Relaxed surfaces of ZrGeO4 (I41/a)

Miller indices refer to the conventional cell with roughly a = 4.9 Å, c = 10.6 Å. A slab's termination, or an adsorbate's site, needn't be the most stable one. Unless it was free, the lattice is the bulk crystal's, which may come from another functional.

A (001) slab (4 Ge, 16 O and 4 Zr atoms), relaxed in r2SCAN:
24
Lattice="4.8724 0 0 0 4.8724 0 0 0 24.6736" pbc="T T F"
O 1.237 2.61 7.476
O 3.635 4.698 7.476
Ge 0 3.654 8.205
Zr 2.436 1.218 8.428
O 0.889 0.024 9.145
O 3.983 2.412 9.145
O 3.281 0.108 10.188
O 1.591 2.328 10.188
Zr 0 1.218 11.008
Ge 2.436 3.654 11.001
O 3.745 2.813 11.851
O 1.128 4.496 11.851
O 3.745 0.377 12.823
O 1.128 2.059 12.823
Ge 2.436 1.218 13.673
Zr 0 3.654 13.666
O 3.281 2.545 14.485
O 1.591 4.764 14.485
O 0.889 2.46 15.529
O 3.983 4.849 15.529
Zr 2.436 3.654 16.245
Ge 0 1.218 16.469
O 1.237 0.174 17.197
O 3.635 2.262 17.197

A (114) slab (10 Ge, 40 O and 10 Zr atoms), relaxed in r2SCAN:
60
Lattice="6.8906 0 0 3.4453 8.6913 0 0 0 25.5756" pbc="T T F"
O 4.573 1.811 7.24
O 1.409 1.695 7.348
O 6.787 4.11 7.656
Ge 2.996 2.159 7.935
O 2.956 4.021 8.02
Zr 6.418 2.221 8.086
Ge 4.177 4.779 9.189
Zr 7.668 4.983 9.184
O 4.044 7.796 9.234
O 5.637 5.815 9.342
O 7.873 7.202 9.431
O 3.021 1.253 9.528
O 4.924 3.239 9.539
O 7.619 2.947 9.707
O 5.786 0.992 9.914
O 2.767 5.377 10.071
Ge 9.402 7.935 10.09
Zr 5.875 7.971 10.107
Zr 4.357 2.152 11.197
Ge 0.889 2.238 11.303
O 7.46 5.022 11.375
O 1.262 0.527 11.475
O 4.003 0.109 11.657
O 2.408 3.034 11.726
O 4.492 4.445 11.787
O 9.72 7.314 11.757
O 5.649 6.953 11.966
O 6.245 2.53 12.12
Zr 2.582 5.24 12.276
Ge 5.968 5.242 12.317
Zr 4.308 8.17 13.3
Ge 7.813 8.168 13.259
O 4.091 2.189 13.456
O 8.133 6.457 13.61
O 5.844 0.274 13.788
O 1.037 1.685 13.85
O 4.061 6.096 13.819
O 6.333 4.61 13.919
O 2.183 4.191 14.101
O 6.321 8.388 14.201
Ge 2.556 2.48 14.273
Zr 5.979 2.567 14.379
Zr 7.906 5.439 15.469
Ge 4.379 5.475 15.486
O 4.124 8.033 15.504
O 4.55 3.727 15.662
O 2.717 1.772 15.869
O 5.412 1.48 16.036
O 7.315 3.466 16.048
O 5.909 6.208 16.144
O 8.144 7.595 16.234
O 2.847 5.614 16.341
Zr 6.113 8.427 16.391
Ge 9.605 8.631 16.386
Zr 3.918 2.498 17.49
O 0.489 0.697 17.555
Ge 7.34 2.559 17.64
O 3.549 0.609 17.92
O 2.036 3.024 18.228
O 5.763 2.908 18.335

A (105) slab (12 Ge, 48 O and 12 Zr atoms), relaxed in r2SCAN:
72
Lattice="4.8724 0 0 -2.4362 13.2829 0 0 0 28.0601" pbc="T T F"
O 0.3 4.651 7.646
O -0.592 7.573 8.164
Ge -0.619 5.899 8.447
O 2.547 2.125 8.609
Zr 1.392 3.658 9.055
O 2.863 5.109 9.237
O 1.928 8.045 9.188
O 0.131 0.425 9.348
O -1.972 11 9.285
Zr -1.297 9.186 9.507
Ge 3.703 1.477 9.786
O 0.346 5.646 10.072
O -0.32 3.038 10.189
Ge 1.271 7.154 10.493
O 0.044 10.705 10.546
Zr -1.358 12.429 10.629
O 2.736 0.575 10.978
O -0.108 8.133 10.987
O 2.054 3.442 11.104
O 2.526 9.197 11.444
Zr 3.674 4.746 11.463
O 2.543 6.548 11.552
Ge 1.174 10.303 11.801
O 0.318 0.993 12.038
O 2.067 11.819 12.019
Ge 1.187 2.486 12.343
O -0.044 6.199 12.679
O -0.061 3.64 12.844
Zr -1.204 8.041 12.867
O -0.369 12.146 12.873
Zr 3.615 0.267 13.201
O 0.376 9.479 13.163
O 2.52 2.067 13.413
O 2.554 4.707 13.419
Ge 1.217 5.792 13.863
O 2.836 9.792 14.008
O 2.037 7.35 14.052
Ge -1.217 11.35 14.198
O -0.084 1.792 14.647
O 2.318 12.436 14.642
Zr 3.694 3.592 14.859
O -0.376 7.663 14.897
O 2.497 0.219 15.217
O 0.369 4.996 15.187
Zr 1.204 9.101 15.193
O 0.044 10.943 15.381
Ge 1.25 1.374 15.717
O 2.118 2.867 16.022
O 2.806 5.323 16.041
Ge -1.174 6.84 16.259
O 2.329 10.594 16.508
O 2.347 7.946 16.616
Zr 1.198 12.397 16.597
O 0.382 0.418 16.956
O -0.3 3.284 17.082
O 0.108 9.009 17.073
Zr 1.358 4.713 17.431
O -0.044 6.437 17.515
Ge -1.271 9.988 17.567
O 2.756 0.821 17.871
O -0.346 11.496 17.988
Ge 3.606 2.383 18.274
Zr 1.297 7.956 18.553
O 2.305 3.435 18.712
O 1.972 6.143 18.775
O 2.009 12.033 18.823
O 2.944 9.097 18.872
Zr 1.044 0.201 19.005
O -0.111 1.735 19.451
Ge 0.619 11.243 19.613
O 0.592 9.57 19.896
O -0.3 12.492 20.414
